Relaxed structures: Zr2BiAs

In Zr2BiAs, one Bi atom in 8 was replaced by Mg, In or Sb. All runs used one cell of 32 atoms, in which the atoms and the lattice relaxed.

Zr2BiAs (P63/mmc), relaxed in r2SCAN:
{"group": "P6_3/mmc", "cell": {"a": 3.967, "c": 13.583}, "sites": [["As", "2a", 0, 0, 0], ["Bi", "2d", "1/3", "2/3", 0.75], ["Zr", "4f", "1/3", "2/3", 0.1036]]}

Zr2BiAs (P63/mmc), relaxed in PBEsol:
{"group": "P6_3/mmc", "cell": {"a": 3.914, "c": 13.519}, "sites": [["As", "2a", 0, 0, 0], ["Bi", "2d", "1/3", "2/3", 0.75], ["Zr", "4f", "1/3", "2/3", 0.1033]]}

Zr2BiAs (P63/mmc), relaxed in HSE06:
{"group": "P6_3/mmc", "cell": {"a": 3.941, "c": 13.53}, "sites": [["As", "2a", 0, 0, 0], ["Bi", "2d", "1/3", "2/3", 0.75], ["Zr", "4f", "1/3", "2/3", 0.1035]]}

Zr2BiAs (P63/mmc), relaxed in HISS:
{"group": "P6_3/mmc", "cell": {"a": 3.937, "c": 13.484}, "sites": [["As", "2a", 0, 0, 0], ["Bi", "2d", "1/3", "2/3", 0.75], ["Zr", "4f", "1/3", "2/3", 0.1036]]}

Mg substituting for Bi in Zr2BiAs (P63/mmc), 1 in 8, relaxed in r2SCAN:
{"group": "P-6m2", "cell": {"a": 7.864, "c": 13.804}, "sites": [["As", "2h", "1/3", "2/3", 0.2537], ["As", "6n", 0.3325, 0.1662, 0.2507], ["Bi", "1f", "2/3", "1/3", 0.5], ["Bi", "3j", 0.0017, 0.5008, 0], ["Bi", "3k", 0.1665, 0.333, 0.5], ["Mg", "1a", 0, 0, 0], ["Zr", "2g", 0, 0, 0.3549], ["Zr", "2i", "2/3", "1/3", 0.1464], ["Zr", "6n", 0.1703, 0.3406, 0.1505], ["Zr", "6n", 0.501, 0.002, 0.3555]]}

Mg substituting for Bi in Zr2BiAs (P63/mmc), 1 in 8, relaxed in PBEsol:
{"group": "P-6m2", "cell": {"a": 7.753, "c": 13.766}, "sites": [["As", "2h", "1/3", "2/3", 0.2545], ["As", "6n", 0.3322, 0.1661, 0.2505], ["Bi", "1f", "2/3", "1/3", 0.5], ["Bi", "3j", 0.0023, 0.5012, 0], ["Bi", "3k", 0.1666, 0.3331, 0.5], ["Mg", "1a", 0, 0, 0], ["Zr", "2g", 0, 0, 0.3545], ["Zr", "2i", "2/3", "1/3", 0.1468], ["Zr", "6n", 0.1708, 0.3416, 0.1507], ["Zr", "6n", 0.5014, 0.0028, 0.3552]]}

Mg substituting for Bi in Zr2BiAs (P63/mmc), 1 in 8, relaxed in HSE06:
{"group": "P-6m2", "cell": {"a": 7.806, "c": 13.783}, "sites": [["As", "2h", "1/3", "2/3", 0.2546], ["As", "6n", 0.3325, 0.1663, 0.2509], ["Bi", "1f", "2/3", "1/3", 0.5], ["Bi", "3j", 0.002, 0.501, 0], ["Bi", "3k", 0.1664, 0.3328, 0.5], ["Mg", "1a", 0, 0, 0], ["Zr", "2g", 0, 0, 0.3549], ["Zr", "2i", "2/3", "1/3", 0.1463], ["Zr", "6n", 0.1708, 0.3416, 0.151], ["Zr", "6n", 0.5011, 0.0022, 0.3556]]}

Mg substituting for Bi in Zr2BiAs (P63/mmc), 1 in 8, relaxed in HISS:
{"group": "P-6m2", "cell": {"a": 7.799, "c": 13.74}, "sites": [["As", "2h", "1/3", "2/3", 0.2546], ["As", "6n", 0.3326, 0.1663, 0.2509], ["Bi", "1f", "2/3", "1/3", 0.5], ["Bi", "3j", 0.0018, 0.5009, 0], ["Bi", "3k", 0.1664, 0.3327, 0.5], ["Mg", "1a", 0, 0, 0], ["Zr", "2g", 0, 0, 0.3553], ["Zr", "2i", "2/3", "1/3", 0.1461], ["Zr", "6n", 0.1708, 0.3416, 0.151], ["Zr", "6n", 0.5011, 0.0021, 0.3558]]}

In substituting for Bi in Zr2BiAs (P63/mmc), 1 in 8, relaxed in r2SCAN:
{"group": "P-6m2", "cell": {"a": 7.889, "c": 13.698}, "sites": [["As", "2h", "1/3", "2/3", 0.2493], ["As", "6n", 0.3321, 0.1661, 0.25], ["Bi", "1f", "2/3", "1/3", 0.5], ["Bi", "3j", 0.5006, 0.0013, 0], ["Bi", "3k", 0.167, 0.334, 0.5], ["In", "1a", 0, 0, 0], ["Zr", "2g", 0, 0, 0.3548], ["Zr", "2i", "2/3", "1/3", 0.1466], ["Zr", "6n", 0.167, 0.3339, 0.1463], ["Zr", "6n", 0.5002, 0.0004, 0.3543]]}

In substituting for Bi in Zr2BiAs (P63/mmc), 1 in 8, relaxed in PBEsol:
{"group": "P-6m2", "cell": {"a": 7.774, "c": 13.67}, "sites": [["As", "2h", "1/3", "2/3", 0.2502], ["As", "6n", 0.332, 0.166, 0.2502], ["Bi", "1f", "2/3", "1/3", 0.5], ["Bi", "3j", 0.5003, 0.0006, 0], ["Bi", "3k", 0.1671, 0.3342, 0.5], ["In", "1a", 0, 0, 0], ["Zr", "2g", 0, 0, 0.3544], ["Zr", "2i", "2/3", "1/3", 0.1471], ["Zr", "6n", 0.1676, 0.3352, 0.1473], ["Zr", "6n", 0.5004, 0.0008, 0.354]]}

In substituting for Bi in Zr2BiAs (P63/mmc), 1 in 8, relaxed in HSE06:
{"group": "P-6m2", "cell": {"a": 7.829, "c": 13.684}, "sites": [["As", "2h", "1/3", "2/3", 0.2502], ["As", "6n", 0.332, 0.166, 0.2502], ["Bi", "1f", "2/3", "1/3", 0.5], ["Bi", "3j", 0.5006, 0.0011, 0], ["Bi", "3k", 0.1671, 0.3341, 0.5], ["In", "1a", 0, 0, 0], ["Zr", "2g", 0, 0, 0.3549], ["Zr", "2i", "2/3", "1/3", 0.1468], ["Zr", "6n", 0.1677, 0.3355, 0.1471], ["Zr", "6n", 0.5003, 0.0007, 0.3544]]}

In substituting for Bi in Zr2BiAs (P63/mmc), 1 in 8, relaxed in HISS:
{"group": "P-6m2", "cell": {"a": 7.824, "c": 13.631}, "sites": [["As", "2h", "1/3", "2/3", 0.2498], ["As", "6n", 0.3321, 0.166, 0.2502], ["Bi", "1f", "2/3", "1/3", 0.5], ["Bi", "3j", 0.5007, 0.0014, 0], ["Bi", "3k", 0.1671, 0.3342, 0.5], ["In", "1a", 0, 0, 0], ["Zr", "2g", 0, 0, 0.3552], ["Zr", "2i", "2/3", "1/3", 0.1467], ["Zr", "6n", 0.1674, 0.3348, 0.1467], ["Zr", "6n", 0.5003, 0.0006, 0.3546]]}

Sb substituting for Bi in Zr2BiAs (P63/mmc), 1 in 8, relaxed in r2SCAN:
{"group": "P-6m2", "cell": {"a": 7.928, "c": 13.546}, "sites": [["As", "2h", "1/3", "2/3", 0.247], ["As", "6n", 0.3334, 0.1667, 0.25], ["Bi", "1f", "2/3", "1/3", 0.5], ["Bi", "3j", 0.5003, 0.0007, 0], ["Bi", "3k", 0.1669, 0.3337, 0.5], ["Sb", "1a", 0, 0, 0], ["Zr", "2g", 0, 0, 0.3535], ["Zr", "2i", "2/3", "1/3", 0.1463], ["Zr", "6n", 0.0012, 0.5006, 0.353], ["Zr", "6n", 0.1641, 0.3282, 0.1445]]}

Sb substituting for Bi in Zr2BiAs (P63/mmc), 1 in 8, relaxed in PBEsol:
{"group": "P-6m2", "cell": {"a": 7.824, "c": 13.48}, "sites": [["As", "2h", "1/3", "2/3", 0.2465], ["As", "6n", 0.3335, 0.1667, 0.2501], ["Bi", "1f", "2/3", "1/3", 0.5], ["Bi", "3j", 0.5003, 0.0006, 0], ["Bi", "3k", 0.1668, 0.3337, 0.5], ["Sb", "1a", 0, 0, 0], ["Zr", "2g", 0, 0, 0.3533], ["Zr", "2i", "2/3", "1/3", 0.1465], ["Zr", "6n", 0.0016, 0.5008, 0.3527], ["Zr", "6n", 0.164, 0.3279, 0.1447]]}

Sb substituting for Bi in Zr2BiAs (P63/mmc), 1 in 8, relaxed in HSE06:
{"group": "P-6m2", "cell": {"a": 7.875, "c": 13.499}, "sites": [["As", "2h", "1/3", "2/3", 0.247], ["As", "6n", 0.3334, 0.1667, 0.25], ["Bi", "1f", "2/3", "1/3", 0.5], ["Bi", "3j", 0.5004, 0.0007, 0], ["Bi", "3k", 0.1669, 0.3337, 0.5], ["Sb", "1a", 0, 0, 0], ["Zr", "2g", 0, 0, 0.3535], ["Zr", "2i", "2/3", "1/3", 0.1464], ["Zr", "6n", 0.0012, 0.5006, 0.3529], ["Zr", "6n", 0.1642, 0.3284, 0.1446]]}

Sb substituting for Bi in Zr2BiAs (P63/mmc), 1 in 8, relaxed in HISS:
{"group": "P-6m2", "cell": {"a": 7.868, "c": 13.454}, "sites": [["As", "2h", "1/3", "2/3", 0.2471], ["As", "6n", 0.3333, 0.1667, 0.25], ["Bi", "1f", "2/3", "1/3", 0.5], ["Bi", "3j", 0.5004, 0.0007, 0], ["Bi", "3k", 0.1669, 0.3338, 0.5], ["Sb", "1a", 0, 0, 0], ["Zr", "2g", 0, 0, 0.3536], ["Zr", "2i", "2/3", "1/3", 0.1463], ["Zr", "6n", 0.0011, 0.5006, 0.3531], ["Zr", "6n", 0.1642, 0.3285, 0.1445]]}
